Relaxed surfaces of Ti2InN (P63/mmc)

Miller indices refer to the conventional cell with roughly a = 3.1 Å, c = 14.0 Å. A slab's termination, or an adsorbate's site, needn't be the most stable one. Unless it was free, the lattice is the bulk crystal's, which may come from another functional.

A (0001) slab with F added as an adsorbate (FIn8N8Ti16), relaxed in r2SCAN with the first 16 atoms held:
33
Lattice="6.1351 0 0 -3.0676 5.3132 0 0 0 26.3457" pbc="T T F"
In 0 1.771 6.045
In 3.068 1.771 6.045
In -1.534 4.428 6.045
In 1.534 4.428 6.045
Ti 1.534 0.886 8.482
Ti 4.601 0.886 8.482
Ti 0 3.542 8.482
Ti 3.068 3.542 8.482
N 0 0 9.609
N 3.068 0 9.609
N -1.534 2.657 9.609
N 1.534 2.657 9.609
Ti 0 1.771 10.728
Ti 3.068 1.771 10.728
Ti -1.534 4.428 10.728
Ti 1.534 4.428 10.728
In 1.534 0.887 13.119
In 4.601 0.886 13.116
In 0.001 3.541 13.119
In 3.066 3.541 13.119
Ti 0.006 1.774 15.519
Ti 3.062 1.774 15.519
Ti -1.534 4.428 15.504
Ti 1.534 4.421 15.519
N -1.534 2.667 16.638
N 1.534 2.657 16.593
N -3.058 5.308 16.638
N -0.009 5.308 16.638
Ti 1.534 0.907 17.738
Ti 4.601 0.886 17.687
Ti 0.018 3.531 17.738
Ti 3.049 3.531 17.738
F -1.534 4.428 18.915

A (0001) slab with F added as an adsorbate (FIn8N8Ti16), relaxed in r2SCAN with the first 16 atoms held:
33
Lattice="6.1351 0 0 -3.0676 5.3132 0 0 0 26.3457" pbc="T T F"
In 0 1.771 6.045
In 3.068 1.771 6.045
In -1.534 4.428 6.045
In 1.534 4.428 6.045
Ti 1.534 0.886 8.482
Ti 4.601 0.886 8.482
Ti 0 3.542 8.482
Ti 3.068 3.542 8.482
N 0 0 9.609
N 3.068 0 9.609
N -1.534 2.657 9.609
N 1.534 2.657 9.609
Ti 0 1.771 10.728
Ti 3.068 1.771 10.728
Ti -1.534 4.428 10.728
Ti 1.534 4.428 10.728
In 1.537 0.887 13.12
In 4.598 0.887 13.12
In 0 3.542 13.103
In 3.068 3.538 13.12
Ti 0 1.787 15.508
Ti -1.52 4.42 15.508
Ti 1.52 4.42 15.508
Ti 3.068 1.771 15.55
N 0 0 16.505
N 3.068 0.005 16.638
N 1.538 2.654 16.638
N 4.597 2.654 16.638
Ti 1.493 0.862 17.743
Ti 4.643 0.862 17.743
Ti 0 3.542 17.689
Ti 3.068 3.59 17.743
F 0 0 19.008
